Relaxed point defects in K2CdGeSe4 (I-42m)

Each is one defect in a periodic cell, named by the atoms that it adds and removes. Nearby atoms may have rearranged, and its site needn't be the most stable one. Unless it was free, the lattice is the bulk crystal's, which may come from another functional.

One Se vacancy (Cd6Ge6K12Se23, charge +2), loosely relaxed in r2SCAN+rVV10:
47
Lattice="7.9508 -7.9508 0 3.9754 -3.9754 10.2009 -3.9754 -11.9263 3.4003" pbc="T T T"
Se 1.295 -6.635 1.941
Se 6.541 -9.345 1.953
K 0.045 -11.932 3.348
Cd 3.995 -3.994 3.344
Ge 0.045 -15.843 3.381
K 3.976 -15.795 3.356
Cd 4.033 -11.917 3.435
Ge -0.033 -7.962 3.419
K 3.867 -7.914 3.415
K 0.018 -4.083 3.423
Ge 7.521 -8.37 3.787
Se 1.367 -17.215 4.823
Se 6.612 -14.628 4.95
Se -1.309 -14.545 4.867
Se 1.284 -9.302 4.884
Se 6.593 -6.633 4.928
Se 2.689 -13.201 5.346
Se 5.362 -10.537 5.308
Se 2.647 -5.277 5.28
K 3.986 -15.871 6.791
K 0.069 -11.881 6.785
Ge 4.017 -11.882 6.819
K 7.971 -11.935 6.812
Cd 0.079 -7.927 6.835
K 3.944 -7.94 6.804
Se 5.354 -21.198 8.237
Se 5.328 -13.229 8.262
Se 2.703 -10.584 8.316
Se 1.344 -14.527 8.636
Se 6.682 -9.209 8.675
Se 6.68 -17.159 8.752
Se 9.338 -14.479 8.813
Cd 11.345 -12.536 9.79
Ge 0.026 -15.849 10.101
K 4.019 -15.769 10.208
Cd 3.97 -11.989 10.231
K 0.126 -11.876 10.209
K 7.77 -11.849 10.213
K 4.062 -8.119 10.207
Cd 4.126 -19.812 10.273
Ge 7.98 -15.844 10.272
Se 6.658 -22.49 11.626
Se 1.357 -17.201 11.563
Se 9.32 -17.185 11.683
Se 6.659 -14.546 11.746
Se 5.369 -18.461 12.133
Se 2.604 -13.272 12.173

One Se vacancy (Cd6Ge6K12Se23, charge -2), relaxed in r2SCAN+rVV10:
47
Lattice="7.9508 -7.9508 0 3.9754 -3.9754 10.2009 -3.9754 -11.9263 3.4003" pbc="T T T"
Se 2.47 -10.475 1.757
Se 6.647 -9.254 2.004
Se 1.323 -6.613 1.982
K 3.977 -15.777 3.37
K 0.041 -11.922 3.376
Cd 4.003 -11.894 3.358
K 7.899 -11.899 3.443
K 4.005 -7.989 3.446
Ge -0.011 -7.94 3.477
Se 1.35 -17.237 4.803
Se -1.316 -14.577 4.876
Se 9.284 -9.288 4.85
Se 6.61 -6.649 4.888
Se 6.631 -14.594 4.992
Se 1.298 -9.269 4.957
Se 2.699 -5.236 5.261
Se 2.645 -13.247 5.356
Se 5.304 -10.58 5.386
Ge 4.259 -19.583 6.645
Cd 7.967 -7.972 6.72
K 4.002 -15.99 6.784
Cd 0.084 -15.893 6.771
K -0.051 -11.893 6.797
Ge 3.977 -11.928 6.824
K 8.024 -11.883 6.821
K 3.983 -7.891 6.819
Cd 7.98 -15.908 6.945
Se 5.307 -13.268 8.284
Se 2.67 -10.633 8.354
Se 6.457 -17.4 8.459
Se 9.468 -14.367 8.567
Se 1.399 -14.501 8.679
Se 6.62 -9.273 8.725
Cd 11.273 -12.607 9.823
Ge 0.063 -15.83 10.14
K 7.923 -19.783 10.161
K 4.07 -15.931 10.159
Ge 7.906 -15.888 10.247
Cd 3.986 -12.005 10.282
K 7.808 -12.017 10.274
K 3.899 -8.093 10.266
Se 1.39 -17.173 11.606
Se 6.713 -22.457 11.664
Se 9.368 -17.353 11.872
Se 5.29 -18.528 12.091
Se 2.612 -13.257 12.223
Ge 3.98 -19.859 13.568

One Se vacancy (Cd6Ge6K12Se23, charge +1, atomic moments summing to 0.7 μB), relaxed in r2SCAN+rVV10:
47
Lattice="7.9508 -7.9508 0 3.9754 -3.9754 10.2009 -3.9754 -11.9263 3.4003" pbc="T T T"
Se 6.534 -9.362 1.836
Se 1.305 -6.63 1.92
K 3.982 -15.778 3.346
Ge 0.042 -15.842 3.391
K 0.045 -11.925 3.35
Cd 4.066 -11.873 3.415
Ge -0.019 -7.957 3.404
K 3.892 -7.876 3.385
K 0.064 -4.064 3.395
Ge 7.152 -8.757 4.064
Se 1.374 -17.207 4.829
Se -1.298 -14.55 4.893
Se 6.627 -14.62 4.931
Se 1.3 -9.297 4.867
Se 6.595 -6.63 4.928
Se 5.463 -10.439 5.239
Se 2.692 -13.192 5.297
Se 2.653 -5.284 5.303
Cd 0.035 -15.928 6.772
K 3.982 -15.919 6.786
K 0.017 -11.921 6.795
Ge 4.001 -11.882 6.831
K 7.991 -11.883 6.807
Cd 0.097 -7.921 6.83
K 4.008 -7.921 6.804
Se 5.326 -21.223 8.293
Se 5.329 -13.251 8.271
Se 2.663 -10.584 8.336
Se 6.661 -17.176 8.732
Se 1.361 -14.529 8.651
Se 6.684 -9.2 8.692
Se 9.329 -14.493 8.761
Cd 11.472 -12.374 9.895
Ge 0.032 -15.846 10.12
Cd 4.135 -19.764 10.242
K 4.013 -15.821 10.19
Ge 7.978 -15.849 10.227
Cd 3.976 -11.984 10.214
K 0.08 -11.881 10.189
K 7.824 -11.873 10.2
K 4.031 -8.052 10.2
Se 6.678 -22.466 11.633
Se 1.361 -17.176 11.596
Se 9.3 -17.197 11.661
Se 6.647 -14.56 11.715
Se 5.364 -18.454 12.154
Se 2.611 -13.266 12.165

One Cd vacancy (Cd5Ge6K12Se24, charge -2), loosely relaxed in r2SCAN+rVV10:
47
Lattice="7.9508 -7.9508 0 3.9754 -3.9754 10.2009 -3.9754 -11.9263 3.4003" pbc="T T T"
Se 5.283 -5.289 1.559
Se 2.659 -2.665 1.628
Se 1.362 -6.582 1.902
Se 6.572 -9.311 2.108
Cd 3.992 -11.976 3.324
Ge -0.007 -7.948 3.297
K 3.992 -16.301 3.41
K -0.478 -11.912 3.41
K 3.98 -7.904 3.434
K 0.026 -3.981 3.423
Ge -0.015 -15.881 3.506
Cd 3.993 -4.007 3.526
Se 1.285 -9.339 4.735
Se 6.588 -14.634 4.797
Se 2.632 -13.258 5.26
Se 5.277 -10.61 5.257
Se 2.615 -5.315 5.369
Se 5.347 -18.48 5.507
Ge 3.959 -11.933 6.738
Cd -0.063 -8.077 6.692
Ge 3.972 -19.862 6.804
K 3.891 -15.906 6.829
K 0.006 -11.986 6.821
K 7.941 -11.857 6.79
K 4.018 -7.974 6.796
Ge 3.965 -3.967 6.893
Se 5.317 -13.258 8.187
Se 2.667 -10.606 8.25
Se 5.292 -21.186 8.332
Se 2.683 -18.579 8.392
Se 9.236 -14.599 8.541
Se 6.609 -17.234 8.702
Se 1.332 -14.549 8.763
Se 6.602 -9.263 8.847
Ge 7.968 -15.876 10.116
Cd 4.118 -11.854 10.122
K 7.923 -19.863 10.207
K 4.001 -15.911 10.208
K 8.361 -11.957 10.21
K 3.955 -7.467 10.204
Cd 4.019 -19.899 10.292
Se 1.373 -17.269 11.544
Se 6.599 -22.495 11.627
Se 9.339 -17.182 11.561
Se 6.685 -14.544 11.624
Se 2.679 -13.203 11.959
Se 5.296 -18.515 12.252

One Cd vacancy (Cd5Ge6K12Se24, charge -1, atomic moments summing to 0.6 μB), relaxed in r2SCAN+rVV10:
47
Lattice="7.9508 -7.9508 0 3.9754 -3.9754 10.2009 -3.9754 -11.9263 3.4003" pbc="T T T"
Se 5.292 -5.296 1.54
Se 2.651 -2.656 1.606
Se 1.354 -6.59 1.897
Se 6.621 -9.262 2.107
Cd 3.993 -11.979 3.321
Ge -0.01 -7.954 3.302
K 3.989 -16.217 3.405
K -0.391 -11.914 3.405
K 3.966 -7.9 3.432
K 0.029 -3.995 3.424
Ge -0.014 -15.881 3.502
Cd 3.988 -4.009 3.483
Se 1.281 -9.34 4.745
Se 6.588 -14.64 4.806
Se 2.634 -13.255 5.247
Se 5.286 -10.6 5.253
Se 2.612 -5.323 5.336
Se 5.296 -18.532 5.512
Ge 3.957 -11.932 6.728
Cd -0.042 -8.057 6.702
K 3.888 -15.893 6.824
K 0.017 -11.993 6.818
K 7.929 -11.888 6.793
K 3.986 -7.988 6.794
Ge 3.965 -3.971 6.807
Ge 3.97 -19.864 6.91
Se 5.311 -13.254 8.181
Se 2.669 -10.607 8.242
Se 5.307 -21.2 8.392
Se 2.664 -18.556 8.446
Se 9.247 -14.586 8.556
Se 6.604 -17.235 8.699
Se 1.333 -14.55 8.728
Se 6.599 -9.265 8.846
Ge 7.973 -15.874 10.112
Cd 4.101 -11.865 10.124
K 7.958 -19.85 10.206
K 4.014 -15.871 10.207
K 8.272 -11.947 10.204
K 3.96 -7.559 10.198
Cd 4.017 -19.891 10.33
Se 1.341 -17.24 11.544
Se 6.641 -22.536 11.635
Se 9.343 -17.179 11.557
Se 6.692 -14.543 11.621
Se 2.667 -13.215 11.976
Se 5.302 -18.51 12.254

One Ge vacancy (Cd6Ge5K12Se24, charge -4), relaxed in r2SCAN+rVV10:
47
Lattice="7.9508 -7.9508 0 3.9754 -3.9754 10.2009 -3.9754 -11.9263 3.4003" pbc="T T T"
Se 6.322 -9.576 1.708
Se 1.384 -6.547 1.833
Cd 4.067 -11.892 3.285
Ge 0.05 -7.891 3.288
K 4.049 -15.935 3.413
K -0.074 -11.87 3.422
K 8.022 -11.664 3.404
K 4.235 -7.891 3.393
Cd 4.032 -4.044 3.581
Cd 3.987 -19.86 4.01
Se 1.448 -9.196 4.704
Se 6.732 -14.467 4.766
Se 1.32 -17.214 4.898
Se -1.263 -14.635 4.982
Se 5.625 -18.219 5.132
Se 9.493 -9.509 5.142
Se 6.359 -6.37 5.149
Se 2.641 -13.244 5.218
Se 5.293 -10.582 5.276
Se 2.627 -5.291 5.519
Cd -0.127 -8.14 6.631
Ge 3.948 -11.934 6.706
K 3.917 -16.139 6.821
K -0.243 -12.002 6.83
K 8.011 -11.767 6.856
K 4.098 -7.872 6.854
Se 5.286 -13.286 8.137
Se 2.625 -10.63 8.197
Se 9.172 -14.678 8.498
Se 6.545 -17.286 8.685
Se 6.607 -9.269 8.734
Se 1.325 -14.543 8.899
Cd 3.971 -19.853 9.751
Ge 7.916 -15.931 10.091
Cd 4.063 -11.891 10.093
K 8.025 -12.007 10.195
Ge 7.945 -7.96 10.183
K 3.918 -7.845 10.202
K 7.759 -19.974 10.269
K 3.862 -16.055 10.269
Ge -0.015 -15.876 10.437
Se 9.226 -17.301 11.543
Se 6.566 -14.651 11.598
Se 6.67 -22.565 11.994
Se 1.26 -17.151 11.964
Se 2.719 -13.173 11.968
Se 5.276 -18.544 12.15

One Ge vacancy (Cd6Ge5K12Se24, charge -3, atomic moments summing to 0.6 μB), relaxed in r2SCAN+rVV10:
47
Lattice="7.9508 -7.9508 0 3.9754 -3.9754 10.2009 -3.9754 -11.9263 3.4003" pbc="T T T"
Se 6.367 -9.53 1.705
Se 1.387 -6.54 1.848
Cd 4.048 -11.903 3.316
Ge 0.051 -7.887 3.298
K 4.06 -15.935 3.41
K -0.073 -11.854 3.412
K 8.013 -11.669 3.406
K 4.235 -7.897 3.405
Cd 4.023 -4.035 3.486
Cd 3.981 -19.845 3.92
Se 1.434 -9.203 4.718
Se 6.718 -14.482 4.779
Se 1.335 -17.23 4.873
Se -1.285 -14.612 4.947
Se 5.585 -18.261 5.135
Se 2.625 -13.258 5.235
Se 6.423 -6.441 5.231
Se 5.283 -10.594 5.306
Se 9.435 -9.451 5.255
Se 2.641 -5.282 5.417
Ge 3.931 -11.952 6.727
Cd -0.115 -8.127 6.652
K 3.918 -16.147 6.827
K -0.238 -11.997 6.826
K 7.953 -11.889 6.834
K 4.009 -7.917 6.84
Se 5.267 -13.304 8.162
Se 2.615 -10.639 8.218
Se 9.183 -14.663 8.516
Se 6.558 -17.279 8.702
Se 1.315 -14.562 8.804
Se 6.606 -9.281 8.76
Cd 3.956 -19.85 10.053
Ge 7.926 -15.916 10.11
Cd 4.067 -11.887 10.113
K 7.887 -19.915 10.24
K 3.91 -15.969 10.247
K 8.025 -12.011 10.193
Ge 7.948 -7.958 10.201
K 3.912 -7.84 10.192
Ge -0.005 -15.891 10.333
Se 9.247 -17.268 11.568
Se 6.586 -14.632 11.619
Se 6.651 -22.548 11.828
Se 1.266 -17.156 11.853
Se 2.717 -13.174 11.982
Se 5.293 -18.539 12.173

One interstitial Se atom (Cd6Ge6K12Se25, charge -2), relaxed in r2SCAN+rVV10:
49
Lattice="7.9508 -7.9508 0 3.9754 -3.9754 10.2009 -3.9754 -11.9263 3.4003" pbc="T T T"
Cd 7.978 -7.984 0.079
Se 5.373 -5.44 1.637
Se 2.408 -2.478 1.807
Se 1.198 -6.687 1.856
Se 6.539 -9.193 1.953
K 3.776 -16.03 3.304
Cd 3.83 -12.092 3.339
K 7.692 -11.81 3.301
Ge -0.138 -8.059 3.31
Ge 0.015 -15.748 3.449
K -0.046 -12.072 3.39
K 3.897 -7.956 3.393
Ge 7.918 -7.919 3.463
Se 6.347 -14.763 4.707
Se 1.212 -9.411 4.744
Se 9.209 -9.247 4.963
Se 6.617 -6.624 4.974
Se 5.128 -10.617 5.196
Se 2.539 -13.317 5.343
Se 0.961 -5.774 5.299
Se 3.312 -5.367 5.288
Se 5.28 -18.52 5.374
Cd 0.178 -15.673 6.647
Ge 3.897 -11.939 6.749
K 3.93 -15.961 6.78
K -0.094 -11.892 6.797
Cd 0.185 -7.903 6.78
K 7.754 -11.442 6.935
K 4.045 -8.025 6.897
Se 5.301 -13.258 8.142
Se 2.601 -10.633 8.258
Se 10.639 -10.642 8.294
Se 6.702 -17.125 8.601
Se 1.464 -14.445 8.748
Se 6.462 -9.249 8.687
Se 9.385 -14.51 8.878
K 7.881 -19.826 10.148
Cd 3.966 -12.019 10.129
K 4.072 -15.921 10.161
Ge 7.986 -15.869 10.197
K 7.906 -11.833 10.22
Ge 0.244 -15.776 10.312
K 4.034 -7.935 10.287
Cd 4 -19.789 10.357
Se 9.271 -17.254 11.643
Se 6.634 -14.552 11.664
Se 5.548 -18.302 11.846
Se 1.444 -17.2 11.78
Se 2.569 -13.374 12.002

One interstitial K atom (Cd6Ge6K13Se24, charge +1), relaxed in r2SCAN+rVV10:
49
Lattice="7.9508 -7.9508 0 3.9754 -3.9754 10.2009 -3.9754 -11.9263 3.4003" pbc="T T T"
Se 6.62 -9.284 1.882
Se 1.323 -6.644 1.919
K 4.006 -16.008 3.349
Cd 3.804 -12.176 3.339
Ge 0.005 -8.036 3.34
K 3.979 -7.976 3.317
Ge 0.03 -15.724 3.436
K -0.083 -11.915 3.365
K 7.936 -11.945 3.436
Se 1.345 -17.237 4.696
Se 1.368 -9.372 4.766
Se 6.635 -14.779 4.906
Se -1.267 -14.489 4.991
Se 2.949 -5.341 5.036
Se 5.027 -10.585 5.086
Se 5.292 -18.543 5.234
Se 2.594 -13.378 5.372
Ge 3.954 -19.834 6.726
Cd 0.32 -15.801 6.685
K 8.514 -13.201 6.741
Ge 3.912 -11.927 6.719
K 4.085 -15.907 6.784
K -0.01 -11.994 6.781
K 7.428 -10.69 6.82
Cd -0.03 -8.441 6.8
K 3.96 -7.967 6.786
Se 5.432 -13.124 8.134
Se 10.512 -10.792 8.143
Se 2.612 -18.494 8.171
Se 5.271 -21.071 8.261
Se 2.649 -10.644 8.26
Se 1.422 -14.486 8.713
Se 6.509 -17.395 8.784
Se 9.354 -14.989 8.819
Se 6.493 -8.84 8.79
Ge 0.087 -15.923 10.069
Cd 4.027 -11.927 10.15
Cd 3.991 -4.042 10.127
Cd 4.051 -19.415 10.171
K 4.001 -15.769 10.162
K -0.029 -12.034 10.205
K 7.953 -11.986 10.167
Ge 7.902 -16.122 10.263
K 3.966 -7.965 10.397
Se 1.356 -17.223 11.579
Se 6.646 -14.656 11.634
Se 9.247 -17.415 11.722
Se 2.663 -13.294 12.026
Se 5.4 -18.413 12.183

One interstitial Cd atom (Cd7Ge6K12Se24, charge +2), relaxed in r2SCAN+rVV10:
49
Lattice="7.9508 -7.9508 0 3.9754 -3.9754 10.2009 -3.9754 -11.9263 3.4003" pbc="T T T"
Se 1.331 -6.543 1.889
Se 6.611 -9.216 1.974
Cd 3.993 -11.91 3.318
Ge -0.008 -7.881 3.275
Ge 0.015 -15.81 3.38
K 3.97 -15.831 3.375
K -0.005 -11.876 3.388
K 7.953 -11.843 3.384
K 3.994 -7.872 3.377
Se 1.337 -17.187 4.808
Se 6.666 -14.552 4.924
Se -1.323 -14.526 4.883
Se 1.3 -9.173 4.873
Se 5.203 -18.539 5.249
Se 2.645 -13.195 5.242
Se 5.282 -10.546 5.22
Se 2.681 -5.149 5.254
Cd 6.941 -16.902 6.334
Cd 1.026 -6.858 6.363
Cd 0.135 -15.79 6.701
Ge 3.973 -11.868 6.721
K 3.749 -15.797 6.82
K 0.059 -12.118 6.823
K 7.895 -11.556 6.817
K 4.236 -7.97 6.821
Ge 3.94 -19.824 6.863
Se 5.323 -13.198 8.166
Se 2.659 -10.558 8.223
Se 5.317 -21.113 8.274
Se 2.662 -18.475 8.324
Se 1.314 -14.52 8.724
Se 6.645 -9.177 8.711
Se 6.56 -17.226 8.838
Se 9.374 -14.422 8.857
Cd 11.804 -12.085 10.142
Cd 4.009 -11.896 10.118
Cd 4.068 -19.747 10.228
Ge 0.016 -15.809 10.238
K 3.981 -15.789 10.206
Ge 7.965 -15.834 10.169
K 0.027 -11.881 10.203
K 7.881 -11.847 10.19
K 4.014 -7.958 10.201
Se 1.341 -17.178 11.631
Se 9.303 -17.182 11.594
Se 6.643 -14.514 11.643
Se 6.648 -22.471 11.716
Se 2.637 -13.201 12.086
Se 5.334 -18.436 12.15

One interstitial Cd atom (Cd7Ge6K12Se24, charge +1, atomic moments summing to 0.7 μB), relaxed in r2SCAN+rVV10:
49
Lattice="7.9508 -7.9508 0 3.9754 -3.9754 10.2009 -3.9754 -11.9263 3.4003" pbc="T T T"
Se 1.4 -6.495 1.809
Se 6.601 -9.229 1.969
Cd 3.992 -11.907 3.337
Ge -0.023 -7.871 3.275
K 4.031 -15.809 3.379
K 7.943 -11.905 3.386
K 0.005 -11.823 3.381
K 3.941 -7.886 3.382
Se 1.356 -17.175 4.789
Se -1.319 -14.505 4.856
Se 1.366 -9.247 5.017
Se 6.57 -14.452 5.12
Se 5.197 -18.544 5.239
Se 5.291 -10.55 5.237
Se 2.682 -5.156 5.249
Se 2.646 -13.193 5.261
Cd 6.936 -16.867 6.302
Cd 1.012 -6.884 6.338
Cd 0.111 -15.797 6.679
Ge 3.937 -19.832 6.847
K 3.764 -15.785 6.822
K 0.072 -12.068 6.813
Ge 3.977 -11.868 6.754
K 7.889 -11.599 6.818
K 4.209 -7.986 6.813
Se 5.311 -13.19 8.217
Se 5.319 -21.127 8.252
Se 2.658 -18.484 8.309
Se 2.67 -10.56 8.258
Se 1.306 -14.524 8.684
Se 6.669 -9.162 8.673
Se 6.564 -17.235 8.832
Se 9.378 -14.423 8.852
Cd 11.792 -12.09 10.129
Cd 4.092 -19.741 10.209
Ge 0.02 -15.804 10.218
K 3.977 -15.769 10.2
Ge 7.965 -15.836 10.164
K 0.059 -11.888 10.201
Cd 4.005 -11.899 10.177
K 7.855 -11.84 10.191
K 4.025 -7.993 10.193
Se 1.333 -17.184 11.616
Se 9.302 -17.178 11.605
Se 6.641 -22.475 11.7
Se 6.645 -14.519 11.652
Se 2.577 -13.269 11.996
Se 5.349 -18.424 12.144
Ge 4 -19.777 13.567

One interstitial Ge atom (Cd6Ge7K12Se24, charge +4), relaxed in r2SCAN+rVV10:
49
Lattice="7.9508 -7.9508 0 3.9754 -3.9754 10.2009 -3.9754 -11.9263 3.4003" pbc="T T T"
Cd 7.86 -8.043 0.111
Se 1.355 -6.527 1.748
Se 6.611 -9.382 2.065
Cd 2.494 -12.559 2.691
Ge -0.004 -7.833 3.143
K 4.014 -16.241 3.444
K -0.549 -11.716 3.424
K 3.944 -7.855 3.381
K 0.52 -3.885 3.407
Ge 0.038 -15.928 3.543
Ge 7.937 -7.987 3.478
Ge 5.214 -12.834 4.018
Se 1.185 -9.158 4.722
Se 6.728 -14.471 4.856
Se 1.386 -17.234 4.958
Se -1.119 -14.501 4.995
Se 5.463 -10.679 5.015
Se 6.598 -6.684 4.952
Se 3.074 -13.332 5.161
Se 5.248 -18.556 5.428
Se 2.709 -5.299 5.404
K 0.042 -11.996 6.811
Ge 4.175 -11.777 6.793
K 8.103 -11.828 6.832
Cd 7.858 -8.07 6.805
K 4.142 -7.849 6.802
K 4.017 -15.989 6.937
Cd 0.167 -15.932 6.936
Cd 0.433 -8.236 7.007
Se 2.716 -10.492 8.066
Se 5.407 -13.184 8.172
Se 5.373 -21.134 8.347
Se 5.289 -5.288 8.354
Se 1.398 -14.522 8.83
Se 9.385 -14.491 8.789
Se 6.643 -9.246 8.83
Se 6.753 -17.185 8.855
Cd 4.048 -11.883 10.048
K 7.887 -19.922 10.238
K 3.925 -16.01 10.22
Ge 7.91 -15.633 10.2
K 8.065 -11.828 10.213
Ge 0.032 -15.869 10.28
K 4.069 -7.822 10.275
Se 6.515 -14.347 11.607
Se 6.66 -22.536 11.782
Se 9.204 -17.145 11.847
Se 2.613 -13.094 11.924
Se 5.327 -18.68 12.118

One interstitial Ge atom (Cd6Ge7K12Se24, charge +2), relaxed in r2SCAN+rVV10:
49
Lattice="7.9508 -7.9508 0 3.9754 -3.9754 10.2009 -3.9754 -11.9263 3.4003" pbc="T T T"
Se 5.459 -5.481 1.287
Se 6.596 -9.096 1.717
Se 2.78 -2.964 1.706
Se 1.467 -6.675 2.009
K 4.016 -15.786 3.45
K 4.058 -8.101 3.444
Ge 1.594 -4.534 3.372
K -0.104 -11.984 3.464
Cd 3.562 -12.001 3.504
K 6.804 -11.509 3.496
Ge 0.037 -7.951 3.532
Se 9.148 -9.36 4.777
Se 1.347 -9.303 4.935
Se 6.76 -14.493 4.965
Se 3.006 -5.448 5.224
Se 5.373 -18.543 5.282
Se 2.486 -13.377 5.491
Se 4.909 -10.538 5.499
Ge 3.964 -19.842 6.704
K 7.928 -11.932 6.746
Cd 0.822 -16.046 6.794
K 4.286 -15.907 6.812
Cd 7.925 -7.986 6.778
K -0.091 -11.912 6.901
Cd 0.079 -7.991 6.894
Ge 3.763 -11.961 6.959
K 3.873 -7.986 7.019
Se 2.701 -18.535 8.244
Se 10.588 -10.608 8.169
Se 5.253 -13.215 8.312
Se 2.504 -10.642 8.488
Se 6.571 -9.314 8.712
Se 6.582 -17.219 8.752
Se 9.258 -14.56 8.823
Se 1.418 -14.464 8.77
K 7.847 -19.844 10.247
K 3.979 -15.935 10.213
Ge 7.856 -15.87 10.249
Ge 0.103 -15.823 10.19
Cd 3.864 -12.057 10.25
K 7.876 -11.973 10.166
Ge 7.998 -8.112 10.163
K 3.925 -7.972 10.36
Se 1.346 -17.223 11.629
Se 6.517 -14.55 11.728
Se 9.068 -17.224 11.763
Se 5.231 -18.559 12.165
Se 2.663 -13.204 12.255
Cd 0.076 -15.771 13.499

One interstitial Ge atom (Cd6Ge7K12Se24, charge +3, atomic moments summing to 0.7 μB), relaxed in r2SCAN+rVV10:
49
Lattice="7.9508 -7.9508 0 3.9754 -3.9754 10.2009 -3.9754 -11.9263 3.4003" pbc="T T T"
Cd 7.88 -8.027 0.084
Se 1.367 -6.548 1.822
Se 6.637 -9.36 2.036
Cd 2.665 -12.571 2.718
Ge 0.039 -7.898 3.221
K 3.997 -16.162 3.432
K -0.47 -11.797 3.399
K 3.989 -7.911 3.381
K 0.463 -3.897 3.422
Ge 0.023 -15.905 3.53
Ge 7.958 -7.962 3.452
Ge 5.257 -12.766 4.089
Se 1.286 -9.267 4.715
Se 1.384 -17.221 4.932
Se 6.774 -14.584 4.946
Se 6.62 -6.661 4.936
Se -1.171 -14.522 5.002
Se 2.979 -13.276 5.265
Se 5.48 -10.56 5.271
Se 5.274 -18.544 5.384
Se 2.711 -5.289 5.38
K 0.062 -11.975 6.793
Cd 7.862 -8.074 6.794
K 4.09 -7.865 6.804
K 4.03 -15.957 6.9
Cd 0.164 -15.928 6.917
K 8.09 -11.871 6.856
Ge 4.13 -11.758 6.867
Cd 0.333 -8.175 6.881
Se 5.372 -13.187 8.23
Se 2.683 -10.492 8.188
Se 5.377 -21.132 8.324
Se 5.286 -5.289 8.326
Se 6.694 -17.191 8.731
Se 9.361 -14.502 8.699
Se 1.386 -14.514 8.812
Se 6.645 -9.24 8.824
Ge 7.918 -15.705 10.11
Cd 4.032 -11.886 10.123
K 7.897 -19.877 10.21
K 3.934 -15.983 10.2
K 8.063 -11.853 10.21
Ge 0.029 -15.86 10.262
K 4.023 -7.846 10.261
Se 6.531 -14.402 11.541
Se 9.174 -17.152 11.695
Se 6.664 -22.515 11.764
Se 2.613 -13.125 12.001
Se 5.279 -18.609 12.121

One interstitial Ge atom (Cd6Ge7K12Se24, charge +1, atomic moments summing to 0.6 μB), relaxed in r2SCAN+rVV10:
49
Lattice="7.9508 -7.9508 0 3.9754 -3.9754 10.2009 -3.9754 -11.9263 3.4003" pbc="T T T"
Se 2.73 -2.947 1.672
Se 6.571 -9.079 1.8
Se 1.404 -6.821 1.797
Ge 1.544 -4.696 3.183
K 4.021 -15.826 3.448
Cd -3.877 -11.798 3.39
Ge 0.025 -7.992 3.444
K 4.002 -7.99 3.424
K -0.099 -11.988 3.503
Cd 3.557 -11.947 3.46
K 6.814 -11.526 3.533
Se 1.478 -17.333 4.805
Se 9.153 -9.373 4.813
Se 6.761 -14.527 4.902
Se 1.345 -9.311 4.876
Se 2.883 -5.376 5.123
Se 5.378 -18.524 5.382
Se 2.503 -13.343 5.438
Se 4.887 -10.461 5.458
K 8.054 -11.952 6.719
Ge 3.955 -19.838 6.778
K 4.188 -15.883 6.834
Cd 0.069 -8.017 6.835
Cd 7.957 -8.006 6.824
Cd 0.694 -15.988 6.909
K -0.074 -11.989 6.919
Ge 3.774 -11.922 6.904
K 3.937 -7.857 6.978
Se 5.293 -13.186 8.214
Se 2.684 -18.541 8.323
Se 2.509 -10.614 8.434
Se 6.581 -17.224 8.713
Se 6.61 -9.319 8.749
Se 9.255 -14.576 8.773
Se 1.474 -14.45 8.861
K 7.977 -11.942 10.144
K 7.848 -19.856 10.247
Ge 7.857 -15.879 10.211
Cd 3.795 -12.163 10.156
Ge 8.018 -8.083 10.202
K 3.974 -16.003 10.251
Ge 0.122 -15.872 10.34
K 3.92 -7.958 10.332
Se 6.644 -22.446 11.741
Se 9.074 -17.21 11.741
Se 6.523 -14.526 11.658
Se 1.452 -17.262 11.866
Se 5.277 -18.56 12.183
Se 2.624 -13.273 12.222

Se in place of one K atom (Cd6Ge6K11Se25, charge +1), relaxed in r2SCAN+rVV10:
48
Lattice="7.9508 -7.9508 0 3.9754 -3.9754 10.2009 -3.9754 -11.9263 3.4003" pbc="T T T"
Se 2.697 -2.698 1.376
Se 6.456 -9.293 1.853
Se 1.316 -6.618 2.001
Ge 7.707 -7.872 3.263
K 0.144 -11.953 3.447
K 7.897 -11.913 3.373
K 3.878 -8.081 3.447
Cd 4.037 -12.083 3.486
Ge -0.032 -7.973 3.459
Se 3.626 -16.579 4.231
Se 1.354 -17.212 4.675
Se 6.537 -6.537 4.793
Se 4.953 -18.454 4.906
Se 6.551 -14.648 4.925
Se 1.265 -9.288 4.957
Se 2.675 -5.284 5.099
Se 5.298 -10.571 5.357
Se 2.634 -13.229 5.452
Cd 0.107 -15.738 6.747
K 7.927 -12.06 6.686
Ge 3.935 -4.001 6.662
K 3.855 -7.944 6.769
Cd 7.917 -15.878 6.876
Ge 3.989 -11.867 6.877
K 0.095 -11.758 6.989
K 4.134 -15.741 7.102
Se 5.278 -21.028 7.937
Se 10.466 -10.728 8.105
Se 5.291 -5.339 8.107
Se 5.355 -13.154 8.344
Se 2.712 -10.574 8.411
Se 6.669 -9.253 8.529
Se 1.307 -14.474 8.73
Se 6.66 -17.241 8.837
Se 9.291 -14.54 8.76
Cd 3.673 -4.316 9.922
Cd 4.057 -19.816 10.015
K 7.816 -11.948 10.155
K 4.042 -8.064 10.151
Ge 8.004 -15.885 10.275
K 3.995 -15.792 10.298
Cd 3.974 -11.976 10.308
K 8.033 -19.923 10.737
Se 9.377 -17.176 11.698
Se 6.684 -14.615 11.79
Se 5.345 -18.485 11.988
Se 2.678 -13.332 12.203
Ge 3.952 -19.779 13.336
